Relaxed surfaces of Li2ZrI6 (R-3)

Miller indices refer to the conventional cell with roughly a = 7.0 Å, c = 19.6 Å. A slab's termination, or an adsorbate's site, needn't be the most stable one. Unless it was free, the lattice is the bulk crystal's, which may come from another functional.

A (0001) slab (12 I, 4 Li and 2 Zr atoms), relaxed in r2SCAN+rVV10:
18
Lattice="7.0382 0 0 -3.5191 6.0953 0 0 0 24.9324" pbc="T T F"
I -1.148 1.992 7.32
I 2.368 4.105 7.32
I -1.22 6.093 7.32
Zr 0 0 9.031
Li 3.519 2.032 9.003
Li 0 4.064 9.01
I 4.735 0.004 10.725
I 1.155 1.992 10.725
I 4.667 4.099 10.725
I -1.155 2.071 14.207
I 2.303 4.06 14.207
I -1.148 6.06 14.207
Li 0 0 15.922
Li 3.519 2.032 15.929
Zr 0 4.064 15.902
I 1.148 2.071 17.613
I -2.299 4.065 17.613
I 1.151 6.054 17.613

A (10-17) slab (30 I, 10 Li and 5 Zr atoms), relaxed in r2SCAN+rVV10:
45
Lattice="7.0382 0 0 -3.5191 15.682 0 0 0 29.9664" pbc="T T F"
I -2.174 14.259 7.266
I 4.875 0.641 7.921
I 1.226 2.356 8.878
Li 0.073 14.086 8.885
Zr -3.457 15.45 9.509
I 4.706 4.419 9.843
I 2.315 12.983 10.121
Li 3.57 1.807 10.435
I 1.245 6.212 10.718
I -1.216 14.863 11.194
Li 0.05 3.58 11.286
I 4.679 8.046 11.606
I 5.918 0.964 11.878
Zr 3.55 5.485 12.254
I 1.141 9.972 12.584
I 2.404 2.945 12.902
Li 0.008 7.344 13.152
I -2.318 11.774 13.47
I 5.854 4.755 13.771
Li 3.537 9.185 14.068
I 1.135 13.603 14.331
I 2.395 6.564 14.65
Zr 0 11.056 14.983
I -2.395 15.548 15.316
I -1.135 8.509 15.635
Li 3.502 12.927 15.898
I 4.703 1.674 16.196
I 2.318 10.338 16.496
Li -0.008 14.767 16.815
I 1.115 3.485 17.064
I -1.141 12.14 17.382
Zr -0.031 0.944 17.712
I 4.639 5.466 18.088
I 2.359 14.066 18.36
Li 3.469 2.85 18.68
I 1.216 7.249 18.772
I 2.274 0.217 19.248
Li -0.051 4.622 19.532
I 4.724 9.128 19.845
I 5.852 2.011 20.123
Zr 3.457 6.662 20.457
I 2.293 4.073 21.088
Li -0.073 8.025 21.081
I 5.682 5.788 22.045
I 2.174 7.853 22.7

A (01-15) slab (24 I, 8 Li and 4 Zr atoms), relaxed in r2SCAN+rVV10:
36
Lattice="7.0382 0 0 3.5191 12.1183 0 0 0 29.938" pbc="T T F"
I 5.719 11.785 7.229
I 9.223 9.836 8.189
Li 6.991 0.07 8.802
I 5.831 8.292 9.394
Zr 7 10.946 9.627
I 4.757 1.353 9.863
I 2.364 6.388 10.659
Li 3.491 9.06 10.857
I 4.761 11.788 11.204
I 5.828 4.774 11.81
Li 7.014 7.45 11.955
I 8.178 10.114 12.149
I 2.381 3.091 12.955
Zr 3.514 5.712 13.216
I 4.661 8.318 13.47
I 5.901 1.307 14.199
Li 7.05 4.003 14.377
I 8.242 6.668 14.592
I 5.835 11.734 15.346
Li 3.508 2.281 15.561
I 4.656 4.977 15.739
I 9.415 10.084 16.468
Zr 7.044 0.572 16.722
I 1.138 3.193 16.983
I 5.898 8.289 17.789
Li 7.062 10.952 17.983
I 4.729 1.51 18.128
I 2.278 6.615 18.734
Li 3.547 9.342 19.081
I 4.674 12.014 19.279
I 5.8 4.931 20.075
Zr 7.077 7.456 20.311
I 8.245 10.11 20.544
Li 3.567 6.215 21.136
I 4.854 8.566 21.749
I 8.357 6.618 22.71

A (10-14) slab (18 I, 6 Li and 3 Zr atoms), relaxed in r2SCAN+rVV10:
27
Lattice="7.0382 0 0 0 10.4738 0 0 0 27.7834" pbc="T T F"
I 1.324 9.841 7.27
I 4.847 1.181 8.445
Li 3.569 9.244 8.792
I 5.812 7.856 9.685
Zr 0.036 10.399 9.745
I 1.196 2.59 9.822
Li 3.526 1.631 11.201
I 2.276 9.386 11.218
I 4.664 4.293 11.291
I 5.895 0.451 12.348
Li 0.023 3.12 12.483
I 1.2 5.8 12.616
I 2.381 2.1 13.874
Zr 3.519 4.73 13.892
I 4.657 7.359 13.91
I 5.838 3.659 15.168
Li 7.015 6.339 15.3
I 1.143 9.008 15.436
I 2.374 5.166 16.493
I 4.762 0.073 16.565
Li 3.512 7.828 16.582
I 5.842 6.869 17.961
Zr 7.002 9.534 18.038
I 1.226 1.603 18.099
Li 3.469 0.215 18.991
I 2.191 8.278 19.338
I 5.714 10.092 20.513

A (11-29) slab (36 I, 12 Li and 6 Zr atoms), relaxed in r2SCAN+rVV10:
54
Lattice="12.1906 0 0 -2.0318 12.4543 0 0 0 28.3833" pbc="T T F"
I 2.069 10.789 7.297
I 10.085 10.805 7.299
I 4.063 7.431 9.053
I 8.101 7.43 9.055
I -0.021 7.815 9.094
Zr -0.018 10.802 9.233
Li 3.74 10.155 9.386
Li 8.421 10.155 9.387
I 2.033 1.063 9.522
I 6.08 4.606 11.025
I 6.081 10.398 10.956
Zr 6.078 7.451 11.104
I 1.968 4.649 11.177
I 10.214 4.578 11.152
Li 1.893 7.583 11.172
Li 10.247 7.554 11.158
I 1.939 10.478 11.392
I 10.215 10.495 11.396
I 4.092 1.62 13.116
I 8.117 1.579 13.104
I -0.007 1.696 13.133
Li 4.059 4.54 13.195
Li 8.132 4.515 13.168
Zr -0.004 4.568 13.235
I 4.119 7.526 13.163
I 8.046 7.515 13.16
I -0.032 7.423 13.398
I 4.095 11.146 14.985
Zr 6.1 1.546 15.148
Li 2.037 1.574 15.188
Li 10.154 1.6 15.215
I -0.056 11.043 15.22
I 8.208 11.054 15.223
I 6.102 4.419 15.25
I 2.003 4.494 15.267
I 10.168 4.535 15.279
I 2.125 8.091 16.991
I 6.039 8.074 16.987
I 4.127 1.466 17.206
I 8.072 1.536 17.231
Li 2.171 10.986 17.211
Li 6.007 11.015 17.225
Zr 10.176 11.118 17.279
I 0.015 1.508 17.358
I 10.173 8.171 17.428
I 4.062 5.051 18.861
Li 0.323 8.414 18.998
Li 7.833 8.414 18.996
Zr 4.082 7.767 19.15
I 4.085 10.754 19.289
I 0.001 11.138 19.33
I 8.154 11.139 19.329
I 1.995 7.78 21.086
I 6.169 7.764 21.084

A (20-25) slab (30 I, 10 Li and 5 Zr atoms), relaxed in r2SCAN+rVV10:
45
Lattice="7.0382 0 0 -3.5191 16.6677 0 0 0 29.8499" pbc="T T F"
I 1.318 0.096 7.202
Li 0.046 15.833 8.534
I 4.845 1.586 8.77
I 2.284 14.257 9.079
Zr 0.026 0.049 9.74
I 1.3 10.141 9.779
I 1.186 2.621 10.451
I -1.24 15.402 10.929
Li 3.537 9.184 11.136
I -2.235 11.61 11.339
Li 3.514 1.362 11.563
I -1.233 7.664 11.683
I 4.66 3.907 12.293
Zr 0.012 10.136 12.319
I 2.369 16.602 12.389
I 1.176 12.709 12.977
Li 0.023 2.49 13.166
I 2.257 8.838 13.541
I 1.198 5.055 13.947
Li 3.497 11.491 14.178
I 2.378 1.172 14.27
Zr 3.519 3.715 14.925
I -2.352 14.034 14.873
I -1.167 10.064 14.977
I 4.66 6.258 15.58
Li 0.022 12.607 15.672
I 5.84 2.375 15.903
I 1.262 15.26 16.309
Li -0.023 4.94 16.684
I 2.343 11.389 16.873
I 1.15 7.496 17.461
Zr 3.507 13.962 17.531
I 2.378 3.523 17.557
I -2.286 16.434 18.167
Li 3.524 6.068 18.287
I -1.284 12.488 18.511
Li -0.018 14.914 18.714
I 4.759 8.695 18.921
I 5.852 4.809 19.399
Zr -0.026 7.381 20.109
I 2.219 13.956 20.071
I 1.236 9.84 20.771
I 2.193 5.844 21.08
Li 3.473 8.265 21.316
I -1.318 7.334 22.647

A (01-12) slab (18 I, 6 Li and 3 Zr atoms), relaxed in r2SCAN+rVV10:
27
Lattice="7.0382 0 0 0 7.7566 0 0 0 30.533" pbc="T T F"
I 5.776 1.015 7.213
Li 3.536 2.137 8.426
I 1.271 3.715 8.821
I 2.265 7.521 8.943
Zr 0.011 1.347 9.742
I 5.887 6.629 10.697
I 4.804 2.8 10.771
Li 3.551 0.23 11.69
I 1.17 1.698 12.376
I 2.387 5.509 12.659
Li 7.031 6.976 13.402
I 4.685 0.639 14.373
I 5.833 4.485 14.429
Zr 3.519 5.934 15.266
I 1.206 7.382 16.104
I 2.353 3.472 16.16
Li 0.007 4.891 17.131
I 4.651 6.359 17.874
I 5.868 2.413 18.157
Li 3.487 3.88 18.843
I 2.234 1.311 19.762
I 1.151 5.238 19.836
Zr 7.027 2.763 20.791
I 4.773 4.346 21.59
I 5.768 0.396 21.712
Li 3.502 1.973 22.107
I 1.263 3.096 23.32

A (2-1-16) slab (30 I, 10 Li and 5 Zr atoms), relaxed in r2SCAN+rVV10:
45
Lattice="10.4738 0 0 -4.7295 11.2357 0 0 0 30.2135" pbc="T T F"
I -0.285 6.478 7.013
I 2.773 5.647 9.559
I 1.231 9.253 9.572
Zr 0.001 6.598 9.72
I 3.988 1.652 9.782
I -0.93 3.945 10.192
I -2.557 7.76 10.195
Li 1.736 3.26 10.312
Li -1.203 10.158 10.358
I 7.328 0.934 12.137
I 5.8 4.568 12.113
I 4.36 8.469 12.258
Li 3.136 5.832 12.46
Li 1.617 9.389 12.501
Zr 4.726 1.983 12.621
I 0.478 6.802 12.678
I 2.105 3.068 13.05
I -1.053 10.586 13.09
I -3.112 7.551 14.742
I -1.489 3.779 14.79
I -4.672 11.231 14.792
Li 7.885 1.077 15.127
Li 6.303 4.896 15.087
Zr 4.73 8.604 15.107
I 5.204 2.193 15.424
I 3.657 5.977 15.422
I 2.097 9.657 15.471
I 0.038 6.623 17.123
I 1.61 2.905 17.164
I -1.493 10.406 17.536
Zr -1.011 3.989 17.592
Li -2.632 7.819 17.712
Li 0.579 0.14 17.753
I 5.099 8.739 17.955
I 8.389 1.404 18.101
I 6.861 5.038 18.076
Li 1.979 2.713 19.902
Li 0.188 7.05 19.856
I 4.644 2.028 20.022
I 1.542 9.448 20.018
I -0.273 4.32 20.432
Zr -1.015 10.61 20.493
I -2.245 7.955 20.641
I 0.942 0.325 20.655
I -0.73 10.731 23.201

A (11-26) slab (30 I, 10 Li and 5 Zr atoms), relaxed in r2SCAN+rVV10:
45
Lattice="10.4738 0 0 -4.7295 11.2357 0 0 0 28.6455" pbc="T T F"
I 2.583 3.238 7.268
I 1.009 7.132 7.289
I 4.685 6.34 8.851
Zr 2.169 5.326 9.156
Li 3.117 1.645 9.454
Li 0.292 8.649 9.484
I -0.553 4.2 9.638
I 0.736 0.27 9.706
I -2.334 7.865 9.726
I -0.153 11 11.014
I 3.056 3.59 11.34
I 1.583 7.189 11.355
Li 0.38 2.486 11.7
Li -1.078 6.046 11.734
Zr -2.775 9.858 11.737
I 5.124 8.761 12.237
I 8.217 1.296 12.292
I 6.701 4.985 12.301
I 1.592 0.628 13.717
I -1.608 8.212 13.74
I -0.086 4.365 13.921
Zr 7.774 3.272 14.323
Li 6.195 6.995 14.328
Li 4.623 10.785 14.318
I 5.16 2.18 14.725
I 3.481 5.916 14.929
I 1.952 9.568 14.905
I 8.847 1.559 16.345
I 7.331 5.249 16.354
I 5.694 9.02 16.409
Li 6.152 0.499 16.911
Li 4.693 4.059 16.946
Zr 3.119 7.923 16.909
I 2.018 2.955 17.305
I -1.239 10.591 17.29
I 0.497 6.78 17.632
I 4.337 6.274 18.94
I 2.678 9.916 18.919
I 5.627 2.345 19.008
Li 1.957 4.899 19.192
Li 0.052 9.131 19.162
Zr 2.905 1.218 19.49
I 0.388 0.204 19.794
I 2.491 3.306 21.377
I -0.664 10.648 21.356

A (10-11) slab (18 I, 6 Li and 3 Zr atoms), relaxed in r2SCAN+rVV10:
27
Lattice="7.0382 0 0 -3.5191 6.9123 0 0 0 31.4375" pbc="T T F"
I 1.265 0.885 7.177
I 2.253 4.814 8.103
Li -0.007 6.437 8.098
I 4.779 1.719 9.138
Zr 3.503 6.908 9.567
I -1.271 5.302 10.252
I 1.143 2.169 11.1
Li 3.5 0.668 11.729
I 2.327 5.945 12.036
I 4.671 2.822 13.296
Li 0.002 1.188 13.654
I -1.151 6.535 14.239
I 1.21 3.388 15.23
Zr 3.519 1.792 15.719
I 5.828 0.195 16.208
I 4.67 3.961 17.198
Li -0.002 2.395 17.783
I 2.367 0.762 18.142
I 1.192 4.55 19.402
Li 3.538 2.915 19.708
I 5.895 1.415 20.338
I -2.249 5.194 21.185
Zr 0.017 3.587 21.87
I 2.259 1.864 22.299
Li 3.526 4.058 23.34
I 1.266 5.681 23.334
I -1.265 2.699 24.26

A (02-21) slab (24 I, 8 Li and 4 Zr atoms), relaxed in r2SCAN+rVV10:
36
Lattice="7.0382 0 0 -3.5191 13.3693 0 0 0 28.4955" pbc="T T F"
I 2.266 4.941 7.178
I 4.821 8.056 7.634
Li 0.028 6.426 7.9
I 5.776 4.423 9.26
Zr 3.545 6.21 9.387
I 1.316 7.966 9.772
I -1.247 11.21 10.369
I 4.807 0.912 10.866
Li 3.522 12.637 11.101
I 2.346 4.284 11.209
Li 0.035 5.889 11.726
I 4.714 7.506 11.704
I 2.25 10.686 12.543
Zr 0.002 12.448 12.608
I 1.268 0.79 12.994
I 5.884 3.973 13.558
Li 3.514 5.581 13.564
I 1.195 7.206 14.062
I -1.195 10.532 14.433
I 4.673 0.395 14.937
Li 3.524 12.157 14.931
I 2.251 3.579 15.502
Zr -0.002 5.29 15.887
I 4.788 7.052 15.953
I 2.324 10.232 16.791
Li -0.035 11.849 16.77
I 1.173 0.085 17.287
Li 3.516 5.101 17.395
I 5.751 3.457 17.63
I 1.247 6.528 18.126
I -1.316 9.773 18.723
Zr 3.493 11.528 19.109
I 1.262 13.315 19.235
Li -0.028 11.312 20.595
I 2.217 9.682 20.861
I -2.266 12.797 21.317

A (2-1-13) slab (24 I, 8 Li and 4 Zr atoms), relaxed in r2SCAN+rVV10:
36
Lattice="7.7566 0 0 3.1932 11.7649 0 0 0 29.9497" pbc="T T F"
I 4.185 5.221 7.147
I 1.075 3.881 9.505
I 9.879 7.887 9.55
Zr 3.473 5.386 9.771
Li 2.513 1.736 10.445
I 4.947 2.927 10.414
I 5.976 6.734 10.431
I 6.584 10.825 10.447
Li 4.46 8.982 10.487
I 2.919 5.521 12.738
I 1.752 1.605 13.106
I 3.885 9.461 13.16
Li 4.295 3.115 13.272
Li 5.326 6.898 13.286
Zr 6.37 10.884 13.404
I 5.636 0.517 13.625
I 7.816 8.459 13.607
I 6.858 4.458 13.757
I 5.915 11.022 16.193
I 3.943 3.199 16.325
I 4.956 7.022 16.343
Zr 6.403 4.597 16.546
Li 5.285 0.6 16.677
Li 7.447 8.583 16.663
I 7.827 2.11 16.843
I 8.887 6.02 16.79
I 9.853 9.96 17.212
I 4.633 0.789 19.536
Li 7.067 1.98 19.505
I 6.189 4.656 19.503
Li 8.313 6.499 19.463
I 6.796 8.747 19.519
Zr 9.3 10.095 20.179
I 2.894 7.594 20.399
I 3.941 11.6 20.445
I 8.588 10.26 22.803

A (11-23) slab (24 I, 8 Li and 4 Zr atoms), relaxed in r2SCAN+rVV10:
36
Lattice="7.7566 0 0 3.1932 11.7649 0 0 0 27.9276" pbc="T T F"
I 3.221 5.363 7.314
I 4.219 9.429 7.305
I 7.073 6.542 7.793
Zr 4.689 7.162 8.959
Li 3.332 3.603 9.425
Li 5.259 10.89 9.402
I 2.163 7.859 10.402
I 7.493 0.082 10.524
I 8.597 3.963 10.522
I 3.645 1.097 10.709
I 4.945 5.081 11.009
I 6.029 8.826 10.97
Zr 1.259 1.76 12.31
Li 2.426 5.758 12.273
Li 3.5 9.5 12.27
I 6.594 2.409 13.625
I 7.72 6.383 13.867
I 8.746 10.197 13.858
I 2.777 3.399 14.061
I 4.944 11.35 14.07
I 3.903 7.374 14.302
Zr 9.238 8.022 15.618
Li 6.997 0.283 15.657
Li 8.071 4.025 15.654
I 5.552 4.701 16.919
I 4.468 0.956 16.957
I 6.852 8.685 17.219
I 1.9 5.819 17.406
I 3.004 9.7 17.404
I 0.577 1.924 17.525
Li 7.165 6.179 18.503
Li 8.431 10.658 18.526
Zr 5.808 2.621 18.968
I 3.424 3.241 20.134
I 6.278 0.353 20.622
I 7.276 4.419 20.614

A (11-29) slab (36 I, 12 Li and 6 Zr atoms), relaxed in r2SCAN+rVV10:
54
Lattice="12.1906 0 0 -2.0318 12.4543 0 0 0 28.4418" pbc="T T F"
I 6.174 1.683 7.406
I 10.071 1.659 7.397
I 2.027 2.325 7.842
I 6.085 10.521 8.872
Zr 8.121 0.779 9.153
Li 0.118 1.133 9.211
Li 3.936 1.131 9.21
I 1.963 10.673 9.206
I 10.21 10.676 9.203
I 4.087 7.567 11.121
I 8.095 7.567 11.119
I -0.01 7.705 11.116
I 6.196 1.074 11.259
I 10.04 1.091 11.257
Li 3.973 10.518 11.273
Li 8.206 10.519 11.267
Zr -0.01 10.602 11.297
I 2.026 0.933 11.613
I 6.093 4.661 13.053
I 1.978 4.602 13.197
I 10.214 4.613 13.206
Li 1.997 7.53 13.202
Zr 6.089 7.514 13.173
Li 10.187 7.542 13.209
I 2.001 10.439 13.34
I 6.1 10.394 13.257
I 10.168 10.456 13.344
I 4.095 1.642 15.102
I 8.118 1.624 15.098
I -0.005 1.687 15.185
Li 8.099 4.539 15.233
Li 4.098 4.55 15.239
I 4.117 7.479 15.245
I 8.072 7.468 15.236
Zr 0.006 4.567 15.268
I 0.002 7.42 15.389
I 4.069 11.147 16.829
Zr 6.105 1.478 17.145
Li 2.123 1.563 17.169
Li 10.08 1.562 17.174
I -0.101 11.007 17.183
I 8.246 10.99 17.185
I 6.105 4.375 17.325
I 2.008 4.514 17.32
I 10.191 4.514 17.323
I 4.132 1.407 19.235
I 8.076 1.405 19.239
Li 2.159 10.95 19.232
Li 5.978 10.948 19.231
Zr 10.165 11.302 19.289
I 0.01 1.559 19.57
I 4.069 9.756 20.6
I -0.079 10.398 21.036
I 8.214 10.421 21.045

A (0001) slab (18 I, 6 Li and 3 Zr atoms), relaxed in r2SCAN+rVV10 with the first 9 atoms held:
27
Lattice="7.0382 0 0 -3.5191 6.0953 0 0 0 31.5394" pbc="T T F"
I -1.159 2.072 14.107
I 2.305 4.056 14.107
I -1.146 6.063 14.107
Li 0 0 15.761
Li 3.519 2.032 15.779
Zr 0 4.064 15.77
I 1.146 2.064 17.432
I -2.305 4.071 17.432
I 1.159 6.056 17.432
I -1.148 1.991 7.22
I 2.369 4.106 7.22
I -1.221 6.094 7.22
Zr 0 0 8.933
Li 3.519 2.032 8.897
Li 0 4.064 8.902
I 4.736 0.004 10.626
I 1.155 1.992 10.626
I 4.667 4.099 10.626
I 2.365 0.04 20.913
I 5.822 2.028 20.913
I 2.371 4.028 20.913
Li 0 0 22.642
Zr 3.519 2.032 22.607
Li 0 4.064 22.637
I 4.667 0.041 24.32
I 1.221 2.033 24.32
I 4.67 4.022 24.32
